Relaxed crystal structures

EuGaSiH (P3m1), relaxed in r2SCAN:
{"group": "P3m1", "cell": {"a": 4.132, "c": 4.693}, "sites": [["Eu", "1a", 0, 0, 0], ["Ga", "1b", "1/3", "2/3", 0.4557], ["Si", "1c", "2/3", "1/3", 0.5513], ["H", "1b", "1/3", "2/3", 0.0794]]}

GaAl (P3m1), relaxed in r2SCAN:
{"group": "P3m1", "cell": {"a": 2.875, "c": 9.364}, "sites": [["Al", "1a", 0, 0, 0], ["Al", "1b", "1/3", "2/3", 0.2438], ["Ga", "1c", "2/3", "1/3", 0.4919], ["Ga", "1b", "1/3", "2/3", 0.7512]]}

ReGa (P3m1), relaxed in r2SCAN:
{"group": "P3m1", "cell": {"a": 2.827, "c": 8.723}, "sites": [["Re", "1a", 0, 0, 0], ["Re", "1b", "1/3", "2/3", 0.2356], ["Ga", "1c", "2/3", "1/3", 0.4837], ["Ga", "1b", "1/3", "2/3", 0.7495]]}

KPt2Ga (P-3m1), relaxed in r2SCAN:
{"group": "P-3m1", "cell": {"a": 4.439, "c": 6.282}, "sites": [["K", "1a", 0, 0, 0], ["Ga", "1b", 0, 0, 0.5], ["Pt", "2d", "1/3", "2/3", 0.4644]]}

Y2GaBr (P-3m1), relaxed in r2SCAN:
{"group": "P-3m1", "cell": {"a": 4.059, "c": 7.723}, "sites": [["Br", "1a", 0, 0, 0], ["Ga", "1b", 0, 0, 0.5], ["Y", "2d", "1/3", "2/3", 0.2933]]}

YScGaBr (P3m1), relaxed in r2SCAN:
{"group": "P3m1", "cell": {"a": 4.092, "c": 7.563}, "sites": [["Br", "1b", "1/3", "2/3", 0], ["Y", "1a", 0, 0, 0.2778], ["Ga", "1b", "1/3", "2/3", 0.4889], ["Sc", "1c", "2/3", "1/3", 0.6482]]}

YbGaSiH (P3m1), relaxed in r2SCAN:
{"group": "P3m1", "cell": {"a": 4.047, "c": 4.494}, "sites": [["Yb", "1a", 0, 0, 0], ["Ga", "1b", "1/3", "2/3", 0.4499], ["Si", "1c", "2/3", "1/3", 0.5587], ["H", "1b", "1/3", "2/3", 0.0557]]}

YbGaGeH (P3m1), relaxed in r2SCAN:
{"group": "P3m1", "cell": {"a": 4.091, "c": 4.582}, "sites": [["Yb", "1a", 0, 0, 0], ["Ga", "1b", "1/3", "2/3", 0.4379], ["Ge", "1c", "2/3", "1/3", 0.5696], ["H", "1b", "1/3", "2/3", 0.0558]]}
